Relaxed crystal structures

Ag2TiIn (Fm-3m), relaxed in r2SCAN:
{"group": "Fm-3m", "cell": {"a": 6.617}, "sites": [["Ag", "8c", 0.25, 0.25, 0.25], ["Ti", "4a", 0, 0, 0], ["In", "4b", 0.5, 0.5, 0.5]]}
